Relaxed structures: Hf4Pt3Au

In Hf4Pt3Au, one Au atom in 4 was replaced by Ni, Pd or Hg. All runs used one cell of 32 atoms, in which the atoms and the lattice relaxed.

Hf4Pt3Au (Pm), relaxed in r2SCAN:
{"group": "Pm", "cell": {"a": 5.458, "b": 4.371, "c": 6.356, "beta": 90.06}, "sites": [["Au", "1b", 0.973, 0.5, 0.2891], ["Hf", "1a", 0.0004, 0, 0.9996], ["Hf", "1a", 0.7717, 0, 0.517], ["Hf", "1b", 0.2886, 0.5, 0.6586], ["Hf", "1b", 0.4866, 0.5, 0.1543], ["Pt", "1a", 0.2961, 0, 0.3765], ["Pt", "1a", 0.4774, 0, 0.8808], ["Pt", "1b", 0.8039, 0.5, 0.79]]}

Hf4Pt3Au (Pm), relaxed in PBEsol:
{"group": "Pm", "cell": {"a": 5.437, "b": 4.359, "c": 6.273, "beta": 90.14}, "sites": [["Au", "1b", 0.9763, 0.5, 0.2889], ["Hf", "1a", 0.0018, 0, 0.9984], ["Hf", "1a", 0.7698, 0, 0.5143], ["Hf", "1b", 0.2867, 0.5, 0.6607], ["Hf", "1b", 0.4889, 0.5, 0.1563], ["Pt", "1a", 0.293, 0, 0.3766], ["Pt", "1a", 0.4805, 0, 0.881], ["Pt", "1b", 0.8007, 0.5, 0.7898]]}

Hf4Pt3Au (Pm), relaxed in r2SCAN+rVV10:
{"group": "Pm", "cell": {"a": 5.44, "b": 4.364, "c": 6.316, "beta": 90.06}, "sites": [["Au", "1b", 0.9734, 0.5, 0.2889], ["Hf", "1a", 0.0001, 0, 0.9996], ["Hf", "1a", 0.772, 0, 0.5162], ["Hf", "1b", 0.2886, 0.5, 0.659], ["Hf", "1b", 0.4868, 0.5, 0.1548], ["Pt", "1a", 0.2955, 0, 0.3768], ["Pt", "1a", 0.4779, 0, 0.8811], ["Pt", "1b", 0.8034, 0.5, 0.7897]]}

Ni substituting for Au in Hf4Pt3Au (Pm), 1 in 4, relaxed in r2SCAN:
32
Lattice="0 8.7051 0 5.4326 -4.3526 -6.3261 -5.4387 4.3526 -6.3372" pbc="T T T"
Pt -1.07 2.176 -11.272
Pt -1.074 6.529 -11.336
Hf 1.564 2.176 -10.507
Hf 1.54 6.529 -10.474
Hf -1.201 4.45 -9.551
Hf -1.201 8.607 -9.551
Pt 1.571 -0.05 -8.721
Pt 1.571 4.402 -8.721
Au -0.155 2.176 -8.167
Ni -0.1 6.529 -8.173
Hf -2.646 6.529 -7.354
Hf 2.618 2.176 -7.315
Hf 2.599 6.529 -7.286
Hf -2.805 10.881 -7.328
Hf -0.012 4.463 -6.4
Hf -0.012 8.595 -6.4
Hf 5.417 -4.339 -6.314
Hf 5.417 -0.013 -6.314
Pt 2.589 0.005 -5.554
Pt 2.589 4.348 -5.554
Pt -2.846 4.36 -5.598
Pt -2.846 8.698 -5.598
Pt -1.063 2.176 -5.077
Pt -1.077 6.529 -4.95
Hf 1.526 2.176 -4.183
Hf 1.578 6.529 -4.145
Hf -1.243 4.308 -3.291
Hf -1.243 8.75 -3.291
Pt 1.612 0.013 -2.37
Pt 1.612 4.34 -2.37
Au -0.138 2.176 -1.791
Au -0.175 6.529 -1.846

Ni substituting for Au in Hf4Pt3Au (Pm), 1 in 4, relaxed in PBEsol:
32
Lattice="0 8.6821 0 5.4041 -4.3411 -6.2496 -5.414 4.3411 -6.2639" pbc="T T T"
Hf -0.018 0.008 -12.497
Hf -0.018 4.334 -12.497
Pt -1.089 6.512 -11.205
Pt -1.085 2.171 -11.143
Hf 1.54 2.171 -10.394
Hf 1.522 6.512 -10.359
Hf -1.205 4.435 -9.431
Hf -1.205 8.588 -9.431
Pt 1.545 -0.047 -8.618
Pt 1.545 4.388 -8.618
Au -0.145 2.171 -8.067
Ni -0.087 6.512 -8.085
Hf -2.627 6.512 -7.274
Hf -2.787 10.853 -7.255
Hf 2.612 2.171 -7.242
Hf 2.597 6.512 -7.21
Hf -0.009 4.455 -6.313
Hf -0.009 8.569 -6.313
Pt 2.588 0.004 -5.491
Pt -2.817 4.349 -5.532
Pt 2.588 4.337 -5.491
Pt -2.817 8.675 -5.532
Pt -1.072 2.171 -5.023
Pt -1.091 6.512 -4.877
Hf 1.51 2.171 -4.143
Hf 1.562 6.512 -4.107
Hf -1.246 4.289 -3.232
Hf -1.246 8.734 -3.232
Pt 1.59 0.011 -2.343
Pt 1.59 4.33 -2.343
Au -0.112 2.171 -1.758
Au -0.161 6.512 -1.831

Ni substituting for Au in Hf4Pt3Au (Pm), 1 in 4, relaxed in r2SCAN+rVV10:
32
Lattice="0 8.6903 0 5.414 -4.3452 -6.2844 -5.4229 4.3452 -6.2977" pbc="T T T"
Pt -1.076 6.518 -11.261
Pt -1.073 2.173 -11.199
Hf 1.556 2.173 -10.442
Hf 1.534 6.518 -10.409
Hf -1.2 4.44 -9.487
Hf -1.2 8.595 -9.487
Pt 1.563 -0.048 -8.667
Pt 1.563 4.393 -8.667
Au -0.155 2.173 -8.112
Ni -0.099 6.518 -8.125
Hf 2.608 2.173 -7.272
Hf -2.638 6.518 -7.31
Hf -2.798 10.863 -7.285
Hf 2.592 6.518 -7.241
Hf -0.014 4.457 -6.357
Hf -0.014 8.578 -6.357
Hf 5.397 -0.011 -6.271
Hf 5.397 4.356 -6.271
Pt -2.836 4.352 -5.565
Pt -2.836 8.683 -5.565
Pt 2.582 0.005 -5.519
Pt 2.582 4.341 -5.519
Pt -1.062 2.173 -5.048
Pt -1.078 6.518 -4.913
Hf 1.519 2.173 -4.158
Hf 1.571 6.518 -4.12
Hf -1.236 4.297 -3.265
Hf -1.236 8.738 -3.265
Pt 1.602 0.012 -2.355
Pt 1.602 4.333 -2.355
Au -0.132 2.173 -1.773
Au -0.174 6.518 -1.834

Pd substituting for Au in Hf4Pt3Au (Pm), 1 in 4, relaxed in r2SCAN:
32
Lattice="0 8.7377 0 5.446 -4.3688 -6.3343 -5.4528 4.3688 -6.346" pbc="T T T"
Pt -1.075 2.184 -11.331
Pt -1.075 6.553 -11.331
Hf 1.566 2.184 -10.527
Hf 1.551 6.553 -10.498
Hf -1.23 4.397 -9.593
Hf -1.23 8.71 -9.593
Pt 1.602 -0.006 -8.734
Pt 1.602 4.375 -8.734
Au -0.15 2.184 -8.175
Pd -0.141 6.553 -8.165
Hf 2.646 2.184 -7.315
Hf -2.761 6.553 -7.338
Hf 2.628 6.553 -7.309
Hf -2.802 10.922 -7.323
Hf 0.001 4.398 -6.365
Hf 0.001 8.709 -6.365
Hf 5.436 0 -6.327
Hf 5.436 4.369 -6.327
Pt 2.6 0.001 -5.571
Pt -2.853 4.369 -5.595
Pt 2.6 4.368 -5.571
Pt -2.853 8.738 -5.595
Pt -1.071 2.184 -5.032
Pt -1.071 6.553 -5.02
Hf 1.557 2.184 -4.174
Hf 1.574 6.553 -4.166
Hf -1.242 4.357 -3.291
Hf -1.242 8.75 -3.291
Pt 1.61 0.002 -2.382
Pt 1.61 4.366 -2.382
Au -0.149 2.184 -1.819
Au -0.155 6.553 -1.837

Pd substituting for Au in Hf4Pt3Au (Pm), 1 in 4, relaxed in PBEsol:
32
Lattice="0 8.7173 0 5.4183 -4.3587 -6.2534 -5.429 4.3587 -6.2684" pbc="T T T"
Hf -0.013 4.361 -12.509
Hf -0.013 8.715 -12.509
Pt -1.09 2.179 -11.192
Pt -1.09 6.538 -11.19
Hf 1.546 2.179 -10.405
Hf 1.533 6.538 -10.377
Hf -1.233 4.385 -9.46
Hf -1.233 8.691 -9.46
Pt 1.574 -0.006 -8.624
Pt 1.574 4.365 -8.624
Au -0.136 2.179 -8.069
Pd -0.128 6.538 -8.066
Hf -2.739 6.538 -7.258
Hf 2.641 2.179 -7.235
Hf 2.623 6.538 -7.229
Hf -2.782 10.897 -7.245
Hf 0.003 4.391 -6.276
Hf 0.003 8.685 -6.276
Pt 2.6 0.001 -5.504
Pt -2.824 4.358 -5.528
Pt 2.6 4.357 -5.504
Pt -2.824 8.718 -5.528
Pt -1.084 2.179 -4.971
Pt -1.086 6.538 -4.949
Hf 1.539 2.179 -4.133
Hf 1.559 6.538 -4.125
Hf -1.247 4.343 -3.231
Hf -1.247 8.733 -3.231
Pt 1.588 0.003 -2.353
Pt 1.588 4.356 -2.353
Au -0.13 2.179 -1.792
Au -0.139 6.538 -1.819

Pd substituting for Au in Hf4Pt3Au (Pm), 1 in 4, relaxed in r2SCAN+rVV10:
32
Lattice="0 8.7239 0 5.4275 -4.362 -6.2914 -5.4371 4.362 -6.3054" pbc="T T T"
Pt -1.078 2.181 -11.255
Pt -1.077 6.543 -11.255
Hf 1.559 2.181 -10.459
Hf 1.544 6.543 -10.431
Hf -1.227 4.389 -9.525
Hf -1.227 8.697 -9.525
Pt 1.593 -0.005 -8.678
Pt 1.593 4.367 -8.678
Au -0.149 2.181 -8.12
Pd -0.141 6.543 -8.111
Hf 2.637 2.181 -7.27
Hf -2.754 6.543 -7.294
Hf 2.619 6.543 -7.264
Hf -2.794 10.905 -7.279
Hf 5.417 0 -6.284
Hf -0.001 4.391 -6.322
Hf 5.417 4.362 -6.284
Hf -0.001 8.695 -6.322
Pt -2.843 4.362 -5.561
Pt -2.843 8.724 -5.561
Pt 2.593 0.001 -5.536
Pt 2.593 4.361 -5.536
Pt -1.072 2.181 -4.999
Pt -1.072 6.543 -4.986
Hf 1.551 2.181 -4.148
Hf 1.567 6.543 -4.141
Hf -1.237 4.35 -3.264
Hf -1.237 8.736 -3.264
Pt 1.601 0.002 -2.368
Pt 1.601 4.36 -2.368
Au -0.146 2.181 -1.805
Au -0.152 6.543 -1.823

Hg substituting for Au in Hf4Pt3Au (Pm), 1 in 4, relaxed in r2SCAN:
32
Lattice="0 8.751 0 5.467 -4.3755 -6.3713 -5.4666 4.3755 -6.3768" pbc="T T T"
Pt -1.065 2.188 -11.436
Pt -1.058 6.563 -11.407
Hf 1.584 2.188 -10.565
Hf 1.598 6.563 -10.586
Hf -1.272 4.337 -9.7
Hf -1.272 8.789 -9.7
Pt 1.618 -0.001 -8.755
Pt 1.618 4.376 -8.755
Au -0.144 2.188 -8.228
Hg -0.175 6.563 -8.198
Hf 2.691 6.563 -7.367
Hf -2.8 10.939 -7.36
Hf 2.671 2.188 -7.348
Hf -2.878 6.563 -7.34
Hf -5.452 4.37 -6.38
Hf -5.452 8.757 -6.38
Hf 0.011 0.062 -6.333
Hf 0.011 4.314 -6.333
Pt 2.618 0.003 -5.623
Pt -2.854 4.374 -5.611
Pt 2.618 4.372 -5.623
Pt -2.854 8.753 -5.611
Pt -1.065 6.563 -5.069
Pt -1.076 2.188 -4.99
Hf 1.604 2.188 -4.185
Hf 1.563 6.563 -4.221
Hf -1.258 4.401 -3.287
Hf -1.258 8.725 -3.287
Pt 1.614 -0.008 -2.41
Pt 1.614 4.384 -2.41
Au -0.154 2.188 -1.87
Au -0.138 6.563 -1.837

Hg substituting for Au in Hf4Pt3Au (Pm), 1 in 4, relaxed in PBEsol:
32
Lattice="0 8.7227 0 5.4426 -4.3614 -6.2839 -5.4522 4.3614 -6.298" pbc="T T T"
Pt -1.091 2.181 -11.274
Pt -1.081 6.542 -11.268
Hf 1.567 6.542 -10.459
Hf 1.563 2.181 -10.441
Hf -1.286 4.337 -9.553
Hf -1.286 8.748 -9.553
Pt 1.589 -0.001 -8.641
Pt 1.589 4.362 -8.641
Au -0.134 2.181 -8.132
Hg -0.156 6.542 -8.07
Hf 2.667 2.181 -7.264
Hf -2.857 6.542 -7.263
Hf 2.691 6.542 -7.28
Hf -2.781 10.903 -7.276
Hf -5.432 4.366 -6.293
Hf -5.432 8.718 -6.293
Hf 0.015 0.066 -6.244
Hf 0.015 4.295 -6.244
Pt 2.623 0.002 -5.55
Pt -2.832 4.359 -5.543
Pt 2.623 4.359 -5.55
Pt -2.832 8.725 -5.543
Pt -1.082 6.542 -5.009
Pt -1.098 2.181 -4.918
Hf 1.541 6.542 -4.176
Hf 1.586 2.181 -4.146
Hf -1.268 4.394 -3.231
Hf -1.268 8.691 -3.231
Pt 1.588 -0.007 -2.378
Pt 1.588 4.369 -2.378
Au -0.138 2.181 -1.857
Au -0.116 6.542 -1.8

Hg substituting for Au in Hf4Pt3Au (Pm), 1 in 4, relaxed in r2SCAN+rVV10:
32
Lattice="0 8.7348 0 5.4482 -4.3674 -6.3313 -5.4489 4.3674 -6.3377" pbc="T T T"
Pt -1.066 2.184 -11.362
Pt -1.059 6.551 -11.336
Hf 1.579 2.184 -10.501
Hf 1.591 6.551 -10.521
Hf -1.265 4.332 -9.634
Hf -1.265 8.77 -9.634
Pt 1.608 -0.002 -8.703
Pt 1.608 4.369 -8.703
Au -0.142 2.184 -8.177
Hg -0.171 6.551 -8.143
Hf 2.662 2.184 -7.305
Hf -2.865 6.551 -7.299
Hf 2.681 6.551 -7.323
Hf -2.791 10.918 -7.317
Hf 0.009 0.061 -6.294
Hf 0.009 4.307 -6.294
Hf -5.437 4.363 -6.341
Hf -5.437 8.739 -6.341
Pt 2.612 0.003 -5.59
Pt -2.842 4.366 -5.579
Pt 2.612 4.364 -5.59
Pt -2.842 8.737 -5.579
Pt -1.076 2.184 -4.957
Pt -1.065 6.551 -5.036
Hf 1.598 2.184 -4.162
Hf 1.558 6.551 -4.196
Hf -1.252 4.393 -3.262
Hf -1.252 8.71 -3.262
Pt 1.605 -0.008 -2.397
Pt 1.605 4.375 -2.397
Au -0.151 2.184 -1.859
Au -0.136 6.551 -1.824
